Relaxed structures from a DFT study of these cases:
- GaCl3 adsorbed on amorphous Al2O3 with 7.2 OH per nm²
- the reaction GaCl3 → GaCl2* + Cl* on amorphous Al2O3 with 7.2 OH per nm²
- the reaction O-H* + GaCl3 → O-GaCl2* + HCl on amorphous Al2O3 with 7.2 OH per nm²

They can include metastable forms and reference structures, such as a clean host or a free molecule. Learned potentials proposed many of the starting structures, and made any amorphous part.

A slab (Al36Cl3GaH14O61), relaxed in r2SCAN+rVV10 with the first 52 atoms held:
115
Lattice="10.3634 0 0 -0.0736 10.699 0 0 0 30" pbc="T T F"
H 0.559 4.656 6
H 9.607 0.713 6.199
H 5.632 10.403 6.731
O 0.467 5.129 6.829
O 9.748 10.666 6.761
H 9.216 6.821 7.071
O 5.081 10.394 7.52
H 5.85 3.325 7.611
H 1.074 0.032 7.696
O 8.667 6.339 7.703
O 9.895 2.857 7.856
O 7.309 9.059 7.923
O 7.394 1.112 8.008
O 5.21 2.731 8.013
O 2.407 3.369 8.13
Al 9.449 4.684 8.081
Al 1.776 5.05 8.104
O 2.843 6.349 8.106
Al 8.641 10.293 8.097
O 1.708 0.529 8.281
Al 1.059 2.227 8.485
Al 5.694 1.061 8.626
O 7.882 4.029 8.639
O 9.609 8.793 8.656
Al 8.473 2.212 8.85
Al 5.698 9.097 8.78
Al 8.071 7.672 8.858
O 3.776 9.044 9.201
Al 3.864 3.176 9.336
O 0.419 4.942 9.326
O 9.387 0.712 9.424
Al 3.141 7.388 9.432
O 4.031 1.361 9.509
O 6.329 7.542 9.528
Al 2.936 10.63 9.5
O 5.972 10.427 9.972
Al 6.879 4.149 10.114
O 0.801 2.328 10.245
O 5.134 4.168 10.174
Al 10.305 8.272 10.16
O 1.593 7.613 10.329
O 9.011 7.104 10.36
O 7.605 2.534 10.503
O 2.728 4.054 10.619
Al 0.226 0.58 10.739
O 4.096 6.629 10.674
Al 0.954 4.024 10.781
O 1.936 10.629 10.955
O 7.274 5.504 11.122
Al 5.875 6.843 11.183
O 9.971 9.604 11.252
Al 4.009 4.947 11.604
Al 5.876 10.12 11.638
Al 8.893 5.935 11.704
O 10.068 4.56 11.959
Al 8.013 1.807 12.092
Al 1.992 7.284 12.079
O 9.734 1.306 12.217
O 6.365 8.45 12.188
O 4.381 10.555 12.493
O 6.88 0.544 12.578
O 2.467 5.652 12.555
O 5.237 5.967 12.614
O 0.285 7.439 12.679
Al 2.549 10.401 12.686
O 4.479 3.601 12.82
Al 10.105 9.145 12.902
O 2.753 8.533 13.063
O 7.609 3.087 13.21
O 2.29 1.461 13.271
O 8.628 5.942 13.51
O 0.898 10.241 13.527
Al 0.398 1.225 13.738
Al 3.501 2.538 13.817
Al 6.003 3.343 13.808
Al 9.707 4.379 13.828
Al 7.074 8.518 13.863
Al 5.362 0.227 14.037
O 8.823 8.626 13.957
Al 2.256 5.406 14.285
Al 5.138 6.153 14.316
O 0.157 2.89 14.371
O 5.064 1.907 14.497
Al 9.963 7.071 14.475
O 0.56 5.534 14.565
O 2.592 3.735 14.806
O 6.493 7.157 14.789
O 6.625 9.988 14.785
H 1.673 3.349 14.931
O 6.037 4.73 14.925
O 3.497 6.546 14.861
Al 2.87 8.341 14.943
O 3.915 9.97 14.89
O 9.427 0.825 14.979
Al 7.64 5.666 15.094
O 1.001 8.066 15.19
O 8.627 4.192 15.358
Al 9.131 2.513 15.651
Al 8.031 10.618 15.699
O 8.854 6.774 15.944
H 3.914 10.074 15.86
H 0.85 8.42 16.077
O 7.6 1.585 16.284
H 8.576 7.622 16.363
Cl 2.149 1.021 16.554
O 3.112 8.55 16.681
O 8.42 9.371 16.829
H 6.938 1.869 16.915
O 9.979 2.767 17.246
H 3.06 7.816 17.291
H 10.025 3.705 17.47
H 8.921 9.611 17.617
Ga 0.93 1.775 18.192
Cl 10.256 0.178 19.203
Cl 1.894 3.256 19.399
